Relaxed crystal structures

TlPd3O4 (Fm-3m), relaxed in r2SCAN+rVV10:
{"group": "Fm-3m", "cell": {"a": 9.586}, "sites": [["Tl", "4a", 0, 0, 0], ["Tl", "4b", 0.5, 0.5, 0.5], ["Pd", "24d", 0, 0.25, 0.25], ["O", "32f", 0.1417, 0.1417, 0.1417]]}

Ag3PO4 (Pmn21), relaxed in r2SCAN+rVV10:
{"group": "Pmn2_1", "cell": {"a": 6.963, "b": 5.76, "c": 5.37}, "sites": [["P", "2a", 0, 0.8762, 0], ["Ag", "2a", 0, 0.1952, 0.5119], ["Ag", "4b", 0.2697, 0.3932, 0.9683], ["O", "2a", 0, 0.8354, 0.2846], ["O", "2a", 0, 0.1402, 0.9492], ["O", "4b", 0.1805, 0.7664, 0.8801]]}

Ag3PO4 (P-43n), relaxed in r2SCAN+rVV10:
{"group": "P-43n", "cell": {"a": 5.984}, "sites": [["P", "2a", 0, 0, 0], ["Ag", "6d", 0.25, 0, 0.5], ["O", "8e", 0.1496, 0.1496, 0.1496]]}

BaCd3O4 (I-42m), relaxed in r2SCAN+rVV10:
{"group": "I-42m", "cell": {"a": 5.924, "c": 7.356}, "sites": [["Cd", "2a", 0, 0, 0], ["Ba", "2b", 0, 0, 0.5], ["Cd", "4d", 0, 0.5, 0.25], ["O", "8i", 0.2193, 0.2193, 0.1628]]}

HgZn3O4 (C2/c), relaxed in r2SCAN+rVV10:
{"group": "C2/c", "cell": {"a": 4.608, "b": 4.613, "c": 19.856, "beta": 94.27}, "sites": [["Hg", "4a", 0, 0, 0], ["Zn", "4e", 0, 0.0824, 0.25], ["Zn", "8f", 0.9649, 0.5819, 0.1383], ["O", "8f", 0.2319, 0.3327, 0.1942], ["O", "8f", 0.2047, 0.8246, 0.0837]]}

HgZn3O4 (C2), relaxed in r2SCAN+rVV10:
{"group": "C2", "cell": {"a": 4.614, "b": 4.608, "c": 19.854, "beta": 94.4}, "sites": [["Hg", "4c", 0.2315, 0, 0.1942], ["Zn", "4c", 0.2677, 0.4212, 0.0558], ["Zn", "4c", 0.1955, 0.579, 0.3325], ["Zn", "4c", 0.2317, 0.0796, 0.4442], ["O", "2a", 0, 0.67, 0], ["O", "4c", 0.0286, 0.1783, 0.1105], ["O", "4c", 0.4346, 0.8218, 0.2778], ["O", "4c", 0.463, 0.3299, 0.3884], ["O", "2b", 0, 0.3297, 0.5]]}
